Relaxed structures from a DFT study of N on O's site in amorphous In-Ga-Zn oxide (In:Ga:Zn = 5:1:3)

They can include metastable forms and reference structures, such as a clean host or a free molecule. Learned potentials proposed many of the starting structures, and made any amorphous part.

A periodic cell (Ga8In40NO95Zn24, charge +1), relaxed in r2SCAN:
168
Lattice="12.8931 0 0 0 12.8931 0 0 0 12.8931" pbc="T T T"
O 7.625 3.138 0.115
O 4.104 10.203 0.059
O 5.706 7.959 0.233
O 7.252 10.693 0.247
Zn 9.229 1.97 0.313
O 11.918 8.387 0.594
In 6.216 1.68 0.856
O 4.233 2.589 0.915
In 1.415 4.679 0.891
O 8.987 8.53 0.869
O 12.46 3.095 1.015
O 3.293 5.746 1.081
In 3.737 7.832 1.118
O 8.229 0.689 1.381
Zn 0.47 7.461 1.402
O 1.243 0.807 1.526
O 9.789 5.749 1.457
Zn 7.042 8.928 1.526
O 6.179 5.389 1.586
Zn 4.489 11.256 1.626
Zn 1.005 11.747 1.635
In 8.062 4.423 1.725
In 10.818 9.831 1.733
O 5.476 12.891 1.812
O 9.652 2.969 2.002
Zn 2.907 1.691 2.095
In 7.494 11.708 2.122
Ga 12.627 1.67 2.229
In 4.432 4.284 2.238
O 12.789 5.731 2.302
Ga 9.357 7.345 2.26
O 2.345 3.566 2.448
In 11.213 4.314 2.431
O 1.964 8.005 2.438
O 5.948 10.24 2.562
O 12.577 10.73 2.623
O 2.719 11.192 2.563
O 11.304 0.493 2.676
O 6.133 2.8 2.899
O 9.344 10.794 2.858
O 4.649 7.823 3.024
O 7.759 7.81 3.06
In 9.254 1.198 3.282
O 10.665 8.11 3.295
In 6.217 6.515 3.497
In 1.406 9.726 3.612
Zn 5.647 0.895 3.705
O 12.508 2.877 3.668
O 7.799 5.101 3.767
O 7.378 0.053 3.914
O 3.659 1.205 3.853
Zn 1.269 3.97 3.938
In 2.917 6.964 4.148
O 4.53 5.321 4.165
O 10.722 5.232 4.285
In 11.626 11.926 4.266
In 12.261 6.669 4.39
Zn 9.409 9.379 4.379
In 5.223 9.501 4.376
In 3.05 12.154 4.418
O 1.278 5.689 4.738
O 8.914 2.616 4.801
In 6.972 3.362 4.792
O 0.375 8.429 4.791
O 3.115 9.096 4.789
O 1.089 11.49 4.904
O 9.811 0.027 4.996
Zn 8.951 6.007 5.023
O 7.525 9.982 5.099
O 4.819 11.401 5.179
O 10.863 10.315 5.358
Zn 10.243 3.778 5.547
Zn 12.841 2.259 5.555
O 5.941 7.747 5.595
In 8.054 11.902 5.611
O 1.695 3.014 5.66
O 5.738 1.898 5.801
In 3.608 2.17 5.831
O 12.247 0.455 5.901
O 8.939 7.747 5.899
O 6.716 4.77 6.318
O 3.116 6.725 6.331
O 2.962 0.186 6.42
In 5.008 5.925 6.434
Ga 7.395 8.655 6.373
In 12.173 9.136 6.413
Zn 2.029 4.965 6.508
O 11.808 6.965 6.535
Zn 2.628 8.602 6.598
In 10.305 0.966 6.819
O 11.451 2.881 6.789
O 9.457 5.089 6.762
In 0.981 12.443 6.818
O 3.846 3.98 6.896
O 6.682 12.261 7.177
In 4.591 11.857 7.264
O 9.286 11.921 7.503
O 8.688 2.145 7.635
In 9.947 7.018 7.641
O 3.382 10.048 7.637
O 1.029 8.51 7.717
O 12.705 10.959 7.688
In 6.614 1.44 7.763
In 7.931 4.423 7.996
O 0.85 4.996 8.1
O 7.349 9.324 8.068
Zn 11.86 4.115 8.16
O 10.934 8.837 8.27
In 12.87 6.891 8.45
O 1.281 0.602 8.647
O 4.72 0.761 8.577
Ga 4.616 3.997 8.575
O 5.064 5.789 8.572
In 10.706 10.893 8.592
O 6.285 3.296 8.902
O 11.051 0.65 8.965
O 11.179 5.719 9.018
O 8.325 6.425 8.955
In 7.651 11.407 8.955
In 0.796 9.923 9.248
Ga 3.99 9.505 9.271
O 4.976 11.032 9.267
Zn 3.019 1.119 9.352
Zn 7.187 7.966 9.446
Ga 12.724 1.222 9.498
O 7.491 0.64 9.616
O 3.308 3.206 9.621
In 9.248 1.656 9.709
O 12.629 3.066 9.781
O 8.713 3.691 9.963
In 1.558 4.297 9.971
O 5.015 8.265 10.141
O 2.4 6.209 10.303
Zn 4.36 6.392 10.254
O 0.177 8.077 10.349
O 2.528 10.028 10.323
N 5.951 11.329 10.333
O 9.407 11.382 10.297
O 12.066 10.722 10.356
Zn 5.676 0.37 10.519
In 9.656 5.501 10.542
In 6.872 3.756 11.096
O 7.73 8.901 11.052
O 3.088 0.923 11.286
O 12.739 0.797 11.363
O 5.026 4.83 11.427
Ga 1.385 7.181 11.447
In 11.058 12.329 11.438
O 10.315 7.313 11.45
In 11.489 9.021 11.529
O 5.734 1.952 11.591
O 10.2 1.436 11.655
In 3.766 2.888 11.782
O 7.764 5.747 11.795
In 5.854 9.705 11.793
In 12.035 2.872 11.881
Zn 8.711 10.445 11.937
O 1.661 3.567 11.962
O 10.858 4.533 11.969
Zn 1.585 0.303 12.175
Zn 8.473 7.528 12.196
Ga 2.465 10.14 12.167
O 0.408 6.149 12.606
O 2.199 8.346 12.586
O 1.222 11.354 12.649
Zn 5.971 6.084 12.669
O 10.569 10.723 12.675
Zn 11.284 6.24 12.871

A periodic cell (Ga8In40NO95Zn24, charge +1), relaxed in HSE06:
168
Lattice="12.8931 0 0 0 12.8931 0 0 0 12.8931" pbc="T T T"
O 7.61 3.145 0.133
O 5.666 7.973 0.227
Zn 9.206 1.962 0.325
O 7.248 10.694 0.263
O 11.943 8.436 0.612
In 6.205 1.692 0.869
O 4.232 2.591 0.915
In 1.417 4.67 0.888
O 8.994 8.545 0.851
O 12.437 3.078 0.992
O 3.285 5.728 1.09
In 3.722 7.786 1.127
O 8.218 0.697 1.409
Zn 0.441 7.443 1.437
O 1.235 0.807 1.54
O 9.796 5.753 1.461
Zn 7.024 8.936 1.517
O 6.179 5.376 1.58
Zn 4.495 11.257 1.623
Zn 1.031 11.741 1.641
In 8.073 4.436 1.726
In 10.83 9.859 1.737
O 5.486 0.008 1.817
O 9.649 2.98 2.003
Zn 2.905 1.692 2.111
In 7.489 11.712 2.133
Ga 12.616 1.668 2.221
In 4.431 4.279 2.234
Ga 9.358 7.365 2.236
O 12.783 5.702 2.309
O 2.346 3.568 2.443
In 11.208 4.306 2.447
O 1.956 7.997 2.442
O 5.944 10.248 2.583
O 12.582 10.752 2.644
O 2.728 11.177 2.587
O 11.292 0.508 2.706
O 9.353 10.813 2.84
O 6.097 2.803 2.918
O 4.639 7.819 3.017
O 7.741 7.788 3.014
In 9.245 1.2 3.294
O 10.649 8.124 3.282
In 6.207 6.513 3.471
In 1.398 9.718 3.623
Zn 5.649 0.899 3.705
O 12.511 2.878 3.654
O 7.779 5.103 3.759
O 7.382 0.044 3.923
O 3.648 1.176 3.871
Zn 1.276 3.963 3.939
O 4.526 5.336 4.146
In 2.912 6.959 4.149
O 10.725 5.224 4.295
In 11.619 11.94 4.276
In 12.264 6.643 4.412
Zn 9.433 9.402 4.37
In 5.197 9.485 4.37
In 3.056 12.133 4.44
O 1.281 5.686 4.739
O 8.884 2.634 4.772
In 6.953 3.37 4.789
O 0.34 8.422 4.769
O 3.097 9.068 4.786
O 1.115 11.468 4.932
O 9.809 0.047 5.021
Zn 8.945 6.001 5.011
O 7.578 9.994 5.099
O 4.805 11.361 5.204
O 10.889 10.326 5.359
Zn 12.832 2.256 5.544
Zn 10.214 3.762 5.567
O 5.942 7.767 5.586
In 8.06 11.912 5.619
O 1.696 2.999 5.654
O 5.732 1.906 5.808
In 3.602 2.148 5.835
O 12.26 0.445 5.907
O 8.932 7.73 5.904
O 6.698 4.769 6.315
O 3.125 6.714 6.322
O 2.965 0.171 6.436
In 5.008 5.93 6.421
Ga 7.406 8.667 6.357
In 12.177 9.127 6.406
Zn 2.035 4.951 6.514
O 11.812 6.957 6.535
Zn 2.64 8.591 6.612
In 10.322 0.949 6.847
O 11.45 2.877 6.789
O 9.425 5.082 6.762
In 0.981 12.428 6.827
O 3.845 3.961 6.884
O 6.691 12.269 7.175
In 4.603 11.848 7.274
O 9.305 11.908 7.515
O 8.693 2.133 7.628
In 9.946 6.998 7.621
O 3.419 10.028 7.634
O 1.017 8.501 7.718
O 12.703 10.951 7.704
In 6.617 1.442 7.756
In 7.905 4.443 7.998
O 0.86 5.009 8.125
O 7.364 9.336 8.051
Zn 11.89 4.103 8.171
O 10.937 8.814 8.243
O 5.052 5.781 8.549
In 12.855 6.89 8.453
O 1.272 0.609 8.638
O 4.728 0.757 8.573
Ga 4.618 3.991 8.557
In 10.694 10.843 8.589
O 6.287 3.296 8.888
In 7.662 11.421 8.949
O 11.043 0.695 8.976
O 11.17 5.716 9.001
O 8.332 6.432 8.95
Zn 3.021 1.126 9.348
Ga 3.991 9.514 9.28
In 0.775 9.9 9.252
O 4.975 11.04 9.282
Zn 7.2 7.997 9.436
Ga 12.728 1.228 9.501
O 7.505 0.648 9.604
O 3.316 3.218 9.62
In 9.239 1.682 9.699
O 12.654 3.067 9.807
O 8.691 3.704 9.961
In 1.576 4.303 9.989
O 5.017 8.273 10.135
Zn 4.358 6.396 10.232
O 2.4 6.209 10.328
O 2.508 10.027 10.302
N 5.966 11.326 10.301
O 9.406 11.363 10.288
O 0.18 8.067 10.362
O 12.046 10.693 10.351
Zn 5.696 0.377 10.505
In 9.652 5.511 10.525
In 6.871 3.76 11.11
O 7.726 8.904 11.062
O 3.059 0.95 11.281
O 12.71 0.783 11.356
O 5.046 4.837 11.42
In 11.033 12.322 11.405
Ga 1.399 7.194 11.466
O 10.34 7.31 11.453
O 5.74 1.955 11.601
In 11.505 9.019 11.559
O 10.175 1.431 11.651
In 3.775 2.886 11.781
O 7.778 5.75 11.795
In 5.863 9.726 11.785
In 11.985 2.847 11.875
O 10.861 4.529 11.922
O 1.705 3.597 11.971
Zn 8.716 10.433 11.96
Ga 2.493 10.158 12.147
Zn 1.568 0.304 12.172
Zn 8.493 7.531 12.185
O 0.421 6.173 12.635
O 2.261 8.361 12.57
Zn 5.988 6.096 12.669
O 10.577 10.737 12.669
O 1.244 11.353 12.654
Zn 11.29 6.206 12.852
O 4.135 10.317 12.878

A periodic cell (Ga8In40O96Zn24), relaxed in r2SCAN:
168
Lattice="12.8931 0 0 0 12.8931 0 0 0 12.8931" pbc="T T T"
O 7.616 3.127 0.134
O 7.302 10.774 0.224
O 5.715 7.99 0.324
Zn 9.23 1.969 0.362
O 11.95 8.363 0.59
In 6.202 1.668 0.943
O 4.21 2.61 0.891
In 1.451 4.686 0.862
O 8.972 8.519 0.911
O 3.338 5.731 1.044
O 12.466 3.005 1.077
In 3.771 7.761 1.227
O 8.235 0.694 1.44
O 9.724 5.707 1.491
Zn 0.501 7.466 1.455
O 6.193 5.511 1.637
Zn 7.082 8.909 1.616
Zn 1.007 11.755 1.556
In 10.84 9.813 1.742
Zn 4.506 11.26 1.669
In 7.972 4.353 1.841
O 5.5 12.882 1.928
O 1.255 0.737 2.074
Zn 2.867 1.804 2.063
O 9.636 2.957 2.059
In 7.513 11.714 2.138
In 4.469 4.321 2.244
O 12.799 5.704 2.278
Ga 9.361 7.302 2.284
Ga 12.591 1.675 2.412
In 11.183 4.337 2.427
O 2.34 3.659 2.474
O 1.991 8.002 2.511
O 2.709 11.157 2.529
O 5.976 10.232 2.571
O 12.593 10.733 2.583
O 11.256 0.48 2.757
O 6.29 2.976 2.79
O 9.308 10.722 2.859
O 4.654 7.875 3.133
O 7.822 7.832 3.17
In 9.258 1.185 3.349
O 10.696 8.087 3.274
In 6.23 6.559 3.601
In 1.444 9.768 3.658
O 3.735 1.384 3.78
O 12.427 2.962 3.764
Zn 1.184 4.099 3.91
O 7.783 5.118 3.868
O 7.417 0.006 3.981
Zn 5.562 0.512 3.976
O 4.519 5.331 4.199
In 2.795 12.44 4.223
O 10.714 5.289 4.303
In 2.928 7.034 4.279
In 11.657 11.919 4.325
In 12.234 6.741 4.425
Zn 9.369 9.316 4.37
In 5.198 9.623 4.43
In 6.98 3.309 4.803
O 1.252 5.799 4.773
O 0.338 8.508 4.782
O 8.95 2.605 4.885
O 3.138 9.166 4.937
O 1.006 11.537 4.9
O 4.663 11.651 4.938
Zn 8.948 6.021 5.09
O 9.813 12.89 5.068
O 7.359 9.971 5.165
O 10.803 10.282 5.341
Zn 10.296 3.819 5.548
O 1.683 3.199 5.63
O 5.952 7.671 5.639
Zn 0.003 2.332 5.691
In 3.596 2.332 5.731
In 8.083 11.842 5.678
O 5.723 1.853 5.774
O 12.236 0.537 5.906
O 8.933 7.78 5.944
O 2.872 0.411 6.206
O 6.704 4.656 6.382
O 3.151 6.749 6.426
Ga 7.347 8.628 6.433
In 12.206 9.216 6.44
In 5.032 5.883 6.492
Zn 1.991 5.044 6.56
O 11.839 7.041 6.581
In 10.287 1.022 6.834
O 9.468 5.085 6.814
Zn 2.884 8.664 6.825
O 11.445 2.95 6.875
O 3.849 4.013 6.949
In 0.97 12.52 6.89
In 4.329 11.893 7.098
O 6.528 12.146 7.144
O 4.303 9.806 7.608
O 12.541 11.024 7.631
O 9.195 11.871 7.554
O 8.586 2.043 7.708
In 9.952 7.035 7.692
O 1.152 8.687 7.731
In 6.518 1.331 7.754
In 7.941 4.341 8.037
O 7.432 9.254 8.149
Zn 11.855 4.267 8.18
O 0.846 5.143 8.173
O 1.082 1.282 8.32
O 2.337 11.739 8.334
O 10.975 8.803 8.366
O 4.635 0.615 8.541
In 12.89 7.088 8.519
Ga 4.626 3.974 8.63
O 5.155 5.748 8.624
In 10.674 10.859 8.614
O 6.264 3.182 8.938
In 7.533 11.297 8.915
O 10.948 0.725 8.972
O 8.335 6.371 8.989
Zn 2.792 0.811 9.107
O 11.19 5.835 9.077
In 1.054 10.246 9.16
Ga 12.579 1.462 9.398
Ga 4.439 9.737 9.413
Zn 7.187 7.866 9.538
O 7.31 0.427 9.661
O 3.308 3.232 9.665
In 9.084 1.508 9.777
O 12.516 3.255 9.883
O 8.709 3.617 10.022
In 1.566 4.328 9.998
O 5.647 11.048 10.12
O 5.234 8.235 10.218
Zn 4.437 6.409 10.278
O 2.802 9.881 10.313
O 12.174 10.783 10.326
O 9.393 11.434 10.29
Zn 5.381 0.271 10.431
O 2.505 6.195 10.392
O 0.343 8.183 10.383
In 9.672 5.477 10.588
O 3.208 0.767 11.06
In 6.859 3.7 11.133
O 7.805 8.988 11.055
O 12.78 0.825 11.226
O 10.377 7.353 11.441
In 11.104 12.341 11.385
O 5.086 4.812 11.47
Ga 1.519 7.252 11.476
In 11.615 9.045 11.487
O 5.729 1.822 11.627
Zn 1.625 0.109 11.719
O 10.195 1.408 11.69
In 3.777 2.791 11.722
O 7.789 5.813 11.771
In 12.035 2.882 11.946
In 5.952 9.679 11.879
O 1.668 3.496 11.978
Zn 8.791 10.493 11.962
O 10.88 4.573 12.064
Ga 2.631 10.144 12.127
Zn 8.551 7.571 12.187
O 0.505 6.201 12.603
O 1.319 11.345 12.577
Zn 6.034 6.106 12.684
O 2.334 8.396 12.664
O 10.654 10.72 12.655
O 4.253 10.474 12.837
Zn 11.355 6.305 12.869

A periodic cell (Ga8In40NO95Zn24, net moment 1 μB), relaxed in r2SCAN:
168
Lattice="12.8931 0 0 0 12.8931 0 0 0 12.8931" pbc="T T T"
O 7.611 3.099 0.131
O 4.119 10.029 0.188
O 7.276 10.732 0.258
Zn 9.224 1.932 0.359
O 5.82 7.909 0.393
O 12.015 8.404 0.507
In 1.481 4.745 0.668
In 6.215 1.626 0.859
O 4.265 2.597 0.882
O 12.359 2.978 0.978
O 3.313 5.827 1.007
O 9.023 8.473 0.988
In 3.786 7.885 1.178
O 8.228 0.649 1.421
Zn 0.582 7.684 1.417
O 1.224 0.767 1.476
O 6.166 5.362 1.633
O 9.607 5.633 1.555
O 12.727 5.793 1.594
Zn 0.98 11.677 1.59
Zn 7.142 8.901 1.674
In 10.819 9.764 1.732
Zn 4.49 11.204 1.706
O 5.472 12.846 1.839
In 7.984 4.275 1.867
Zn 2.838 1.775 1.987
O 9.649 2.897 2.056
Ga 12.6 1.625 2.228
In 4.381 4.322 2.185
In 7.492 11.698 2.173
O 2.299 3.652 2.331
In 11.223 4.342 2.262
Ga 9.359 7.22 2.369
O 2.024 8.102 2.521
O 5.978 10.209 2.613
O 12.579 10.689 2.626
O 2.703 11.22 2.576
O 11.304 0.434 2.723
O 6.289 2.768 2.891
O 9.29 10.7 2.857
O 4.643 7.849 3.113
O 7.797 7.774 3.209
In 9.281 1.168 3.333
O 10.697 8.073 3.296
In 6.184 6.5 3.513
O 12.565 2.859 3.624
Zn 5.641 0.892 3.701
O 3.677 1.381 3.745
In 1.456 9.797 3.739
Zn 1.232 4.057 3.844
O 7.745 5.056 3.867
O 7.369 0.055 3.973
O 10.926 5.207 4.146
O 4.482 5.295 4.154
In 2.899 7.013 4.228
In 11.658 11.916 4.34
In 2.957 12.374 4.329
Zn 9.349 9.336 4.397
In 12.162 6.804 4.503
In 5.208 9.541 4.464
O 1.179 5.809 4.562
O 0.324 8.53 4.826
O 9.028 2.598 4.912
In 7.039 3.269 4.862
O 1.057 11.588 4.911
O 3.128 9.098 4.954
O 9.795 12.876 5.044
O 4.671 11.482 5.088
O 7.419 9.974 5.185
Zn 8.44 5.95 5.404
O 10.804 10.281 5.35
Zn 10.336 3.948 5.455
Zn 12.879 2.333 5.569
O 1.692 3.225 5.604
O 5.938 7.689 5.647
In 3.596 2.33 5.745
In 8.016 11.894 5.685
O 5.722 1.917 5.834
O 12.238 0.543 5.894
O 8.871 7.734 5.998
O 2.94 0.412 6.266
O 6.822 4.817 6.334
O 3.089 6.682 6.373
In 5.013 5.896 6.481
Ga 7.33 8.657 6.476
In 12.196 9.244 6.487
Zn 1.983 5.002 6.56
O 11.825 7.049 6.607
In 10.269 1.129 6.753
O 11.468 3.002 6.78
O 9.494 5.072 6.828
Zn 2.874 8.608 6.838
O 3.889 4.022 6.936
In 0.99 12.54 6.902
In 4.332 11.801 7.185
O 6.501 12.159 7.174
O 12.559 11.05 7.645
O 9.152 11.902 7.553
O 8.552 2.073 7.685
In 9.96 7.05 7.716
O 1.139 8.677 7.713
O 4.292 9.694 7.68
In 6.471 1.319 7.818
In 7.958 4.312 8.065
Zn 11.885 4.24 8.168
O 0.858 5.115 8.182
O 7.429 9.243 8.192
O 10.924 8.863 8.348
O 2.358 11.66 8.34
O 1.135 1.199 8.388
In 0.027 7.047 8.496
O 5.22 5.754 8.59
In 10.669 10.938 8.595
O 4.629 0.496 8.697
Ga 4.59 4.007 8.654
O 10.968 0.76 8.906
O 6.239 3.196 8.918
In 7.528 11.299 8.934
O 8.35 6.355 8.997
O 11.197 5.823 9.067
In 1.045 10.212 9.181
Zn 2.755 0.592 9.292
Ga 12.613 1.435 9.42
Ga 4.445 9.692 9.487
Zn 7.235 7.858 9.583
O 7.335 0.463 9.663
In 9.117 1.487 9.734
O 3.276 3.312 9.692
O 12.516 3.24 9.87
O 8.717 3.599 10.02
In 1.521 4.439 10.145
O 2.625 6.318 10.177
N 5.659 11.057 10.201
Zn 4.536 6.38 10.279
O 0.323 8.247 10.292
O 5.288 8.205 10.297
O 12.152 10.804 10.32
O 9.392 11.47 10.301
O 2.783 9.779 10.382
Zn 5.47 0.163 10.53
In 9.674 5.482 10.587
In 6.879 3.684 11.121
O 7.841 8.953 11.121
O 3.127 0.706 11.21
O 12.741 0.837 11.264
Ga 1.559 7.274 11.278
In 11.586 9.059 11.436
In 11.115 12.328 11.424
O 5.121 4.795 11.466
O 10.428 7.322 11.463
O 5.745 1.783 11.593
O 10.151 1.383 11.671
In 3.787 2.716 11.683
O 0.561 5.814 11.839
O 7.8 5.82 11.76
In 11.897 2.859 11.874
O 1.758 3.355 12.009
In 5.945 9.586 11.958
Zn 8.761 10.522 11.955
O 10.776 4.55 12.097
Zn 1.545 0.353 12.179
Ga 2.516 10.071 12.177
Zn 8.623 7.529 12.267
O 1.305 11.337 12.605
Zn 6.064 6.057 12.701
Zn 11.633 6.233 12.714
O 2.078 8.298 12.704
O 10.616 10.71 12.666

A periodic cell (Ga8In40NO95Zn24, net moment 1 μB), relaxed in HSE06:
168
Lattice="12.8931 0 0 0 12.8931 0 0 0 12.8931" pbc="T T T"
O 7.607 3.101 0.145
O 4.132 10.031 0.18
O 7.256 10.726 0.261
Zn 9.21 1.921 0.369
O 5.808 7.894 0.422
O 12.042 8.472 0.53
In 1.491 4.756 0.651
In 6.213 1.639 0.873
O 4.27 2.608 0.893
O 12.305 2.948 0.954
O 3.297 5.845 1.004
O 9.033 8.467 0.999
In 3.777 7.889 1.184
O 8.225 0.642 1.436
Zn 0.578 7.667 1.415
O 1.217 0.776 1.486
O 12.716 5.775 1.536
O 6.163 5.331 1.636
O 9.589 5.611 1.587
Zn 0.997 11.681 1.607
Zn 7.152 8.906 1.694
In 10.823 9.781 1.74
Zn 4.497 11.204 1.711
O 5.48 12.853 1.834
In 7.981 4.25 1.901
Zn 2.836 1.786 2.008
O 9.647 2.889 2.065
Ga 12.585 1.621 2.22
In 4.353 4.349 2.156
In 7.487 11.701 2.173
O 2.293 3.667 2.314
In 11.217 4.335 2.252
Ga 9.358 7.214 2.372
O 2.017 8.115 2.517
O 5.98 10.215 2.633
O 12.578 10.711 2.644
O 2.712 11.219 2.601
O 11.295 0.443 2.755
O 9.277 10.691 2.835
O 6.332 2.745 2.902
O 4.636 7.849 3.111
O 7.782 7.743 3.199
In 9.272 1.168 3.345
O 10.688 8.067 3.304
In 6.166 6.489 3.482
O 12.583 2.858 3.604
Zn 5.657 0.901 3.692
In 1.448 9.797 3.748
O 3.675 1.359 3.76
Zn 1.236 4.067 3.841
O 7.715 5.055 3.881
O 7.381 0.038 3.977
O 10.974 5.191 4.133
O 4.469 5.304 4.118
In 2.896 7.015 4.219
Zn 9.364 9.355 4.391
In 11.667 11.935 4.357
In 2.968 12.358 4.353
O 1.176 5.832 4.52
In 12.161 6.806 4.513
In 5.197 9.526 4.463
O 0.3 8.542 4.822
O 9.015 2.611 4.897
In 7.037 3.269 4.873
O 3.116 9.078 4.948
O 1.072 11.586 4.925
O 9.796 0.007 5.072
O 4.651 11.441 5.12
O 7.444 9.982 5.19
O 10.821 10.298 5.34
Zn 10.32 3.964 5.447
Zn 8.376 5.963 5.425
Zn 12.877 2.342 5.549
O 1.703 3.232 5.597
O 5.933 7.703 5.655
In 8.03 11.897 5.689
O 5.719 1.929 5.838
In 3.593 2.315 5.75
O 12.254 0.547 5.9
O 8.855 7.73 6.016
O 2.945 0.407 6.277
O 6.799 4.812 6.341
O 3.094 6.668 6.355
In 5.01 5.904 6.481
Ga 7.329 8.672 6.475
In 12.188 9.246 6.483
Zn 2.002 4.987 6.582
O 11.826 7.045 6.604
In 10.286 1.154 6.757
O 11.47 3.018 6.765
O 9.46 5.07 6.818
Zn 2.865 8.599 6.835
O 3.893 4.01 6.93
In 0.989 12.529 6.908
In 4.337 11.792 7.198
O 6.511 12.175 7.161
O 9.155 11.861 7.556
O 8.552 2.073 7.675
In 9.961 7.03 7.695
O 1.125 8.67 7.715
O 4.271 9.695 7.701
O 12.549 11.042 7.652
In 6.47 1.319 7.809
In 7.944 4.315 8.065
Zn 11.914 4.231 8.179
O 0.866 5.134 8.202
O 7.407 9.258 8.189
O 10.918 8.847 8.313
O 2.345 11.646 8.334
O 1.127 1.17 8.398
In 0.006 7.053 8.496
Ga 4.599 4.004 8.644
O 5.215 5.751 8.575
In 10.662 10.9 8.593
O 4.642 0.47 8.697
O 10.954 0.806 8.894
O 6.24 3.189 8.905
In 7.535 11.313 8.908
O 8.357 6.36 8.989
O 11.187 5.819 9.051
In 1.039 10.204 9.173
Zn 2.762 0.565 9.292
Ga 12.612 1.431 9.424
Ga 4.44 9.672 9.499
O 7.353 0.467 9.646
Zn 7.255 7.88 9.582
In 9.11 1.511 9.718
O 3.294 3.34 9.708
O 12.543 3.231 9.885
O 8.694 3.608 10.014
In 1.541 4.452 10.156
O 2.64 6.324 10.178
N 5.668 11.059 10.172
Zn 4.549 6.369 10.274
O 0.322 8.246 10.289
O 5.288 8.212 10.323
O 12.145 10.787 10.32
O 9.394 11.452 10.288
O 2.778 9.795 10.382
Zn 5.504 0.196 10.522
In 9.664 5.499 10.571
In 6.884 3.687 11.139
O 7.832 8.953 11.136
O 3.098 0.727 11.212
O 12.707 0.821 11.259
Ga 1.576 7.287 11.262
In 11.088 12.317 11.402
O 5.156 4.81 11.468
O 10.468 7.326 11.468
In 11.615 9.069 11.47
O 5.747 1.8 11.612
O 10.126 1.375 11.659
In 3.787 2.704 11.686
O 0.587 5.822 11.817
O 7.827 5.834 11.753
In 11.853 2.839 11.857
O 1.791 3.383 12.013
O 10.769 4.543 12.046
In 5.95 9.543 11.987
Zn 8.751 10.523 11.96
Zn 1.522 0.348 12.179
Ga 2.526 10.074 12.178
Zn 8.662 7.539 12.268
O 1.327 11.337 12.624
Zn 6.109 6.055 12.714
Zn 11.66 6.193 12.661
O 2.096 8.3 12.691
O 10.607 10.722 12.663
